Relaxed crystal structures

Ru2SnGe2 (P-4c2), relaxed in r2SCAN:
{"group": "P-4c2", "cell": {"a": 5.86, "c": 9.791}, "sites": [["Ru", "2a", 0, 0, 0.25], ["Ru", "2d", 0.5, 0.5, 0], ["Ru", "4i", 0, 0.5, 0.099], ["Sn", "4e", 0.322, 0.322, 0.25], ["Ge", "8j", 0.1609, 0.2638, 0.9185]]}

RuRhGaGe2 (P-4c2), relaxed in r2SCAN:
{"group": "P-4c2", "cell": {"a": 5.713, "c": 9.422}, "sites": [["Ru", "2a", 0, 0, 0.25], ["Ru", "2d", 0.5, 0.5, 0], ["Rh", "4i", 0, 0.5, 0.1156], ["Ga", "4e", 0.3286, 0.3286, 0.25], ["Ge", "8j", 0.1566, 0.2831, 0.9113]]}

RuRhGaGe2 (P-4c2), relaxed in r2SCAN:
{"group": "P-4c2", "cell": {"a": 5.728, "c": 9.31}, "sites": [["Rh", "2a", 0, 0, 0.25], ["Rh", "2d", 0.5, 0.5, 0], ["Ru", "4i", 0, 0.5, 0.122], ["Ga", "4e", 0.3275, 0.3275, 0.25], ["Ge", "8j", 0.1522, 0.2887, 0.9107]]}

RuIrGaGe2 (P-4c2), relaxed in r2SCAN:
{"group": "P-4c2", "cell": {"a": 5.742, "c": 9.327}, "sites": [["Ir", "2a", 0, 0, 0.25], ["Ir", "2d", 0.5, 0.5, 0], ["Ru", "4i", 0, 0.5, 0.1215], ["Ga", "4e", 0.3283, 0.3283, 0.25], ["Ge", "8j", 0.15, 0.2897, 0.9115]]}

RuRhGaGe2 (Pcca), relaxed in r2SCAN:
{"group": "Pcca", "cell": {"a": 5.769, "b": 5.716, "c": 9.25}, "sites": [["Ru", "4d", 0.25, 0, 0.1876], ["Rh", "4e", 0.25, 0.5, 0.0598], ["Ga", "4c", 0, 0.3523, 0.25], ["Ge", "8f", 0.0894, 0.1884, 0.9191]]}

RuZnGe (Fdd2), relaxed in r2SCAN:
{"group": "Fdd2", "cell": {"a": 4.687, "b": 8.666, "c": 8.162}, "sites": [["Ru", "8a", 0, 0, 0], ["Zn", "8a", 0, 0, 0.3331], ["Ge", "8a", 0, 0, 0.6684]]}
